Relaxed structures from a DFT study of EtCpH adsorbed on α-cristobalite SiO2(101) with 4.9 single silanols per nm²

They can include metastable forms and reference structures, such as a clean host or a free molecule. Learned potentials proposed many of the starting structures, and made any amorphous part.

A slab (C7H26O64Si32), relaxed in r2SCAN+rVV10 with the first 40 atoms held:
129
Lattice="12.8567 0 0 -2.0524 12.6918 0 0 0 29" pbc="T T F"
H 7.08 2.814 5
H 3.353 5.987 5
H -0.375 9.16 5
H 8.755 12.333 5
H 1.73 0.184 5.474
H 10.859 3.357 5.474
H 7.132 6.53 5.474
H 3.405 9.703 5.474
O 5.86 1.102 6.332
O 2.133 4.275 6.332
O 11.262 7.448 6.332
O 7.535 10.621 6.332
Si 6.589 2.542 6.355
Si 2.862 5.715 6.355
Si -0.866 8.888 6.355
Si 8.264 12.061 6.355
Si 2.254 0.294 6.843
O 9.267 0.518 6.773
Si 11.383 3.467 6.843
O 5.539 3.691 6.773
Si 7.656 6.64 6.843
O 1.812 6.864 6.773
Si 3.929 9.813 6.843
O 10.941 10.037 6.773
O 0 2.816 6.898
O 9.129 5.989 6.898
O 5.402 9.162 6.898
O 1.675 12.335 6.898
Si 5.232 0.017 7.345
O 2.383 1.84 7.29
Si 1.505 3.19 7.345
O 11.512 5.013 7.29
Si 10.634 6.363 7.345
O 7.785 8.186 7.29
Si 6.907 9.536 7.345
O 4.058 11.358 7.29
O 7.806 2.577 7.414
O 4.078 5.75 7.414
O 0.351 8.923 7.414
O 9.48 12.096 7.414
Si 10.776 11.238 7.849
Si 9.108 1.72 7.851
O 10.409 2.677 7.862
Si 5.377 4.89 7.853
O 6.679 5.847 7.864
Si 1.65 8.066 7.852
O 2.954 9.018 7.865
O -0.774 12.188 7.866
O 5.275 0.641 8.83
O 1.534 3.829 8.826
O 10.675 7.008 8.821
O 6.898 10.166 8.834
O 5.183 4.302 9.345
O 10.541 10.665 9.341
O 8.938 1.156 9.353
O 1.446 7.505 9.355
O 0.122 2.124 10.234
O 9.202 5.331 10.198
O 1.764 11.661 10.231
Si 4.614 0.382 10.275
Si 0.881 3.555 10.27
Si 9.993 6.743 10.251
O 5.471 8.519 10.299
Si 6.259 9.937 10.299
O 3.587 1.591 10.591
O -0.155 4.744 10.619
O 8.972 7.944 10.587
O 5.261 11.146 10.673
Si 9.418 1.375 10.885
Si 5.664 4.509 10.879
Si 1.919 7.689 10.891
Si 11.052 10.837 10.865
O -0.333 10.196 11.021
O 10.888 0.758 11.136
O 7.144 3.91 11.11
O 3.388 7.073 11.123
O 5.767 6.074 11.247
O 9.542 2.944 11.26
Si 8.684 4.306 11.349
O 2.018 9.245 11.326
Si 1.189 10.634 11.342
O -1.666 12.392 11.279
O 5.752 0.395 11.419
Si 12.44 1.098 11.377
O 2.043 3.579 11.395
O 11.145 6.741 11.388
Si 4.933 7.449 11.396
O 7.449 9.934 11.395
Si 3.363 2.706 11.744
Si 8.753 9.053 11.748
O 8.36 0.62 11.832
O 4.629 3.709 11.833
Si -0.391 5.879 11.75
O 0.874 6.885 11.835
O 10.033 10.042 11.838
Si 5.058 12.289 11.817
O 1.363 11.429 12.748
O -0.175 1.79 12.836
O 8.889 5.031 12.8
O 5.08 8.056 12.893
H 0.739 1.763 13.156
O 3.024 1.961 13.153
H 9.781 4.972 13.168
O -0.727 5.173 13.181
H 8.645 7.362 13.207
H 5.969 8.282 13.193
O 8.449 8.306 13.162
H 3.377 1.067 13.252
H -0.392 4.281 13.318
O 4.971 11.685 13.308
H -0.374 8.67 13.568
H 1.212 10.965 13.595
H 4.202 11.179 13.595
H 2.408 8.423 13.724
H -1.444 10.739 14.521
C -0.368 8.859 14.65
H 10.378 9.33 14.71
C 2.26 8.657 14.784
C 0.972 9.386 15.041
C -1.531 9.769 15.018
H -0.504 7.868 15.101
H 2.274 7.685 15.293
H 4.371 9.358 15.281
C 3.314 9.578 15.306
C 1.273 10.56 15.652
C 2.721 10.678 15.81
H 0.558 11.303 15.983
H -1.567 9.945 16.095
H 3.222 11.523 16.264

A slab (C7H26O64Si32), relaxed in r2SCAN+rVV10 with the first 40 atoms held:
129
Lattice="12.8567 0 0 -2.0524 12.6918 0 0 0 29" pbc="T T F"
H 7.08 2.814 5
H 3.353 5.987 5
H -0.375 9.16 5
H 8.755 12.333 5
H 1.73 0.184 5.474
H 10.859 3.357 5.474
H 7.132 6.53 5.474
H 3.405 9.703 5.474
O 5.86 1.102 6.332
O 2.133 4.275 6.332
O 11.262 7.448 6.332
O 7.535 10.621 6.332
Si 6.589 2.542 6.355
Si 2.862 5.715 6.355
Si -0.866 8.888 6.355
Si 8.264 12.061 6.355
Si 2.254 0.294 6.843
O 9.267 0.518 6.773
Si 11.383 3.467 6.843
O 5.539 3.691 6.773
Si 7.656 6.64 6.843
O 1.812 6.864 6.773
Si 3.929 9.813 6.843
O 10.941 10.037 6.773
O 0 2.816 6.898
O 9.129 5.989 6.898
O 5.402 9.162 6.898
O 1.675 12.335 6.898
Si 5.232 0.017 7.345
O 2.383 1.84 7.29
Si 1.505 3.19 7.345
O 11.512 5.013 7.29
Si 10.634 6.363 7.345
O 7.785 8.186 7.29
Si 6.907 9.536 7.345
O 4.058 11.358 7.29
O 7.806 2.577 7.414
O 4.078 5.75 7.414
O 0.351 8.923 7.414
O 9.48 12.096 7.414
Si 10.776 11.238 7.847
Si 9.107 1.72 7.852
O 10.409 2.676 7.863
Si 5.377 4.892 7.855
O 6.68 5.846 7.863
Si 1.65 8.067 7.855
O 2.954 9.018 7.864
O -0.774 12.188 7.866
O 5.268 0.629 8.836
O 1.533 3.825 8.827
O 10.67 7.006 8.821
O 6.917 10.166 8.831
O 10.536 10.659 9.335
O 8.931 1.157 9.355
O 5.184 4.324 9.356
O 1.444 7.518 9.361
O 0.116 2.117 10.231
O 9.2 5.325 10.2
Si 4.614 0.376 10.286
Si 0.875 3.548 10.269
Si 9.988 6.739 10.251
O 5.473 8.506 10.265
Si 6.261 9.923 10.283
O 1.759 11.659 10.266
O 3.597 1.594 10.598
O -0.168 4.733 10.614
O 8.965 7.937 10.59
O 5.255 11.134 10.634
Si 9.407 1.372 10.889
Si 5.657 4.525 10.893
Si 1.913 7.697 10.903
Si 11.043 10.832 10.858
O -0.346 10.186 11.025
O 10.878 0.755 11.135
O 7.136 3.923 11.125
O 3.386 7.083 11.116
O 9.527 2.938 11.272
O 5.761 6.087 11.287
O 2.008 9.248 11.35
O -1.675 12.387 11.273
O 5.762 0.386 11.421
Si 12.431 1.094 11.373
O 2.033 3.57 11.399
Si 8.68 4.307 11.357
O 11.141 6.738 11.387
Si 4.926 7.467 11.39
O 7.433 9.919 11.398
Si 1.171 10.631 11.372
Si 3.36 2.708 11.749
Si -0.397 5.871 11.743
O 8.352 0.608 11.834
O 4.618 3.721 11.839
O 0.87 6.869 11.824
Si 8.744 9.047 11.751
O 10.018 10.044 11.833
Si 5.063 12.26 11.793
O -0.187 1.778 12.835
O 8.896 5.037 12.803
O 1.307 11.424 12.782
O 5.074 8.143 12.862
H 0.72 1.733 13.172
O 3.029 1.961 13.159
H 9.791 4.978 13.166
O -0.735 5.169 13.175
H 8.655 7.361 13.215
H 5.97 8.249 13.206
O 8.457 8.305 13.17
H 3.394 1.071 13.258
H -0.392 4.28 13.32
H 4.515 10.745 13.335
O 4.969 11.589 13.259
H -0.944 8.895 13.4
H 0.993 11.004 13.606
H -1.807 11.532 13.877
C -0.737 8.891 14.479
H 0.73 7.146 14.569
C 0.532 8.177 14.82
H 11.24 8.416 14.932
C -1.563 11.354 14.932
C -0.535 10.279 15.024
H 1.788 0.392 15.137
H 10.357 10.985 15.368
H 0.09 0.71 15.496
C 1.351 9.026 15.468
C 0.693 10.325 15.6
C -1.165 12.665 15.593
H 2.34 8.8 15.841
H 1.123 11.181 16.102
H -0.96 12.526 16.657

A slab (C7H26O64Si32), relaxed in r2SCAN+rVV10 with the first 40 atoms held:
129
Lattice="12.8567 0 0 -2.0524 12.6918 0 0 0 29" pbc="T T F"
H 7.08 2.814 5
H 3.353 5.987 5
H -0.375 9.16 5
H 8.755 12.333 5
H 1.73 0.184 5.474
H 10.859 3.357 5.474
H 7.132 6.53 5.474
H 3.405 9.703 5.474
O 5.86 1.102 6.332
O 2.133 4.275 6.332
O 11.262 7.448 6.332
O 7.535 10.621 6.332
Si 6.589 2.542 6.355
Si 2.862 5.715 6.355
Si -0.866 8.888 6.355
Si 8.264 12.061 6.355
Si 2.254 0.294 6.843
O 9.267 0.518 6.773
Si 11.383 3.467 6.843
O 5.539 3.691 6.773
Si 7.656 6.64 6.843
O 1.812 6.864 6.773
Si 3.929 9.813 6.843
O 10.941 10.037 6.773
O 0 2.816 6.898
O 9.129 5.989 6.898
O 5.402 9.162 6.898
O 1.675 12.335 6.898
Si 5.232 0.017 7.345
O 2.383 1.84 7.29
Si 1.505 3.19 7.345
O 11.512 5.013 7.29
Si 10.634 6.363 7.345
O 7.785 8.186 7.29
Si 6.907 9.536 7.345
O 4.058 11.358 7.29
O 7.806 2.577 7.414
O 4.078 5.75 7.414
O 0.351 8.923 7.414
O 9.48 12.096 7.414
Si 10.775 11.237 7.85
Si 9.108 1.721 7.85
O 10.409 2.678 7.862
Si 5.377 4.89 7.852
O 6.679 5.847 7.864
Si 1.65 8.065 7.854
O 2.953 9.02 7.865
O -0.774 12.187 7.866
O 5.274 0.64 8.831
O 1.536 3.83 8.825
O 10.674 7.011 8.819
O 6.894 10.172 8.831
O 5.187 4.298 9.344
O 10.534 10.666 9.341
O 8.941 1.155 9.352
O 1.457 7.501 9.358
O 0.12 2.135 10.238
O 9.193 5.349 10.202
O 1.746 11.686 10.246
Si 4.609 0.398 10.276
Si 0.88 3.565 10.269
Si 9.991 6.756 10.251
O 5.463 8.54 10.307
Si 6.255 9.955 10.297
O 3.591 1.615 10.585
O -0.152 4.759 10.613
O 8.978 7.964 10.585
O 5.262 11.171 10.668
Si 9.422 1.386 10.882
Si 5.668 4.517 10.876
Si 1.926 7.693 10.897
Si 11.049 10.842 10.864
O -0.337 10.196 11.009
O 10.889 0.765 11.141
O 7.146 3.915 11.118
O 3.395 7.08 11.14
O 9.55 2.957 11.246
O 5.777 6.086 11.225
Si 8.687 4.315 11.35
O 2.024 9.254 11.311
Si 1.183 10.633 11.338
O -1.662 12.399 11.271
O 5.745 0.41 11.423
Si 12.442 1.104 11.378
O 2.04 3.592 11.399
O 11.145 6.75 11.387
Si 4.942 7.457 11.4
O 7.45 9.959 11.387
Si 3.364 2.725 11.742
Si -0.391 5.89 11.749
Si 8.747 9.072 11.745
O 8.358 0.642 11.831
O 4.628 3.73 11.835
O 0.875 6.894 11.839
O 10.03 10.057 11.847
Si 5.057 12.31 11.814
O -0.169 1.789 12.839
O 8.899 5.031 12.804
O 1.343 11.382 12.776
O 5.123 8.046 12.901
O 3.03 1.97 13.149
H 3.389 1.079 13.245
H 0.747 1.768 13.151
H 9.797 4.981 13.161
O -0.731 5.174 13.173
H 8.651 7.388 13.214
H 6.025 8.242 13.185
O 8.41 8.32 13.15
H -0.39 4.282 13.308
O 4.968 11.704 13.304
H -0.753 8.639 13.471
H 1.298 10.786 13.547
H 4.167 11.26 13.606
H 1.647 8.193 14.294
C -1.083 8.544 14.508
H 10.686 8.484 14.501
H 4.067 9.193 14.824
H -0.688 7.605 14.9
C 1.82 9.1 14.858
H -1.066 10.654 14.945
C 3.142 9.651 15.148
C -0.619 9.732 15.339
C 0.862 9.895 15.395
H 1.217 12.017 15.72
C 3.004 10.788 15.858
C 1.547 11.039 16.094
H 3.798 11.427 16.221
H -1.007 9.647 16.362
H 1.308 11.045 17.165
